Relaxed structures: Pnma Co2Si(001) on Fm-3m Ag(110)

2 cells of Co2Si(001) on 3 of Ag(110), with [100] along [1-1-2]; the film is strained by +4.2% and −3.4% in the plane and +0.4% along its normal. The learned potential PET-MAD placed the film on the substrate, for up to three pairs of terminations. DFT then relaxed up to 6 Å on each side of the interface, with the rest of the substrate held and the rest of the film rigid, and the same atoms of each slab alone.

The interface (24 Ag, 32 Co and 16 Si atoms), relaxed in r2SCAN+rVV10:
72
Lattice="2.8869 4.0827 0 -5.7737 4.0827 0 0 0 38.4" pbc="T T F"
Ag -1.443 2.042 6.936
Ag 1.444 2.042 6.936
Ag -1.443 6.125 6.936
Ag -5.771 4.084 8.259
Ag -2.884 4.084 8.259
Ag 0.003 4.084 8.259
Ag -1.439 2.042 9.76
Ag -4.326 6.125 9.76
Ag -1.439 6.125 9.76
Ag 0.001 0.001 11.183
Ag -2.886 4.083 11.183
Ag 0.001 4.083 11.183
Ag 1.435 2.041 12.591
Ag -1.439 6.111 12.629
Ag -1.45 2.064 12.657
Ag 2.871 4.079 13.977
Ag -2.891 4.085 14.106
Ag -0.002 4.101 14.106
Ag 1.418 2.04 15.425
Ag -1.398 6.115 15.538
Ag -1.512 2.102 15.644
Ag 2.868 4.08 16.68
Ag 0.085 3.922 16.987
Ag -2.971 4.309 17.011
Co -4.747 5.386 18.631
Co -1.683 2.966 18.666
Si -0.266 5.369 18.959
Si -3.168 7.351 18.966
Co -2.459 5.26 19.654
Co 0.451 3.305 19.755
Co -3.914 3.243 19.959
Co -0.998 1.187 20.13
Si -1.755 3.246 20.898
Si -4.613 5.263 20.895
Co -0.399 5.175 21.216
Co -3.243 7.175 21.219
Co 0.103 2.778 22.095
Co -2.775 4.832 22.103
Si 1.43 4.649 22.395
Si -1.427 6.739 22.39
Co -2.172 2.614 23.159
Co -5.066 4.662 23.162
Co -0.73 4.659 23.628
Co -3.619 6.702 23.63
Si -0.009 2.617 24.378
Si -2.896 4.658 24.378
Co 1.543 4.816 24.688
Co -1.344 6.858 24.688
Co -1.815 3.123 25.591
Co -4.702 5.164 25.591
Si -0.261 5.323 25.902
Si -3.148 7.365 25.902
Co 0.471 3.295 26.64
Co -2.416 5.336 26.64
Co -0.971 1.258 27.094
Co -3.858 3.3 27.094
Si -1.719 3.264 27.878
Si -4.606 5.305 27.878
Co -0.384 5.153 28.183
Co -3.271 7.194 28.183
Co 0.101 2.777 29.037
Co -2.786 4.819 29.037
Si 1.475 4.72 29.308
Si -1.412 6.761 29.308
Co -2.163 2.639 30.195
Co -5.05 4.68 30.195
Co -0.736 4.656 30.566
Co -3.623 6.698 30.566
Si -0.052 2.562 31.324
Si -2.939 4.604 31.324
Co 1.466 4.708 31.505
Co -1.421 6.749 31.505

The strained slab of Pnma Co2Si(001) alone (32 Co and 16 Si atoms), relaxed in r2SCAN+rVV10:
48
Lattice="2.8869 4.0827 0 -5.7737 4.0827 0 0 0 25.92" pbc="T T F"
Co -1.801 3.166 6.545
Co -4.688 5.208 6.545
Si -0.29 5.303 6.726
Si -3.177 7.345 6.726
Co 0.424 3.252 7.534
Co -2.463 5.293 7.534
Co -1.046 1.173 7.832
Co -3.933 3.214 7.831
Si -1.773 3.207 8.75
Si -4.659 5.248 8.75
Co -0.4 5.148 9.03
Co -3.287 7.189 9.03
Co 0.098 2.79 9.918
Co -2.789 4.831 9.919
Si 1.433 4.678 10.202
Si -1.454 6.72 10.202
Co -2.192 2.614 10.986
Co -5.079 4.655 10.986
Co -0.746 4.659 11.449
Co -3.633 6.701 11.449
Si -0.025 2.614 12.199
Si -2.912 4.655 12.199
Co 1.526 4.814 12.508
Co -1.36 6.855 12.508
Co -1.831 3.12 13.412
Co -4.718 5.161 13.412
Si -0.278 5.321 13.723
Si -3.164 7.362 13.723
Co 0.454 3.292 14.461
Co -2.433 5.333 14.461
Co -0.987 1.255 14.915
Co -3.874 3.297 14.915
Si -1.735 3.261 15.699
Si -4.622 5.303 15.699
Co -0.401 5.15 16.004
Co -3.288 7.192 16.004
Co 0.085 2.775 16.858
Co -2.802 4.816 16.858
Si 1.458 4.717 17.129
Si -1.428 6.759 17.129
Co -2.18 2.636 18.016
Co -5.067 4.678 18.016
Co -0.752 4.654 18.387
Co -3.639 6.695 18.387
Si -0.069 2.56 19.145
Si -2.955 4.601 19.145
Co 1.45 4.705 19.326
Co -1.437 6.747 19.326
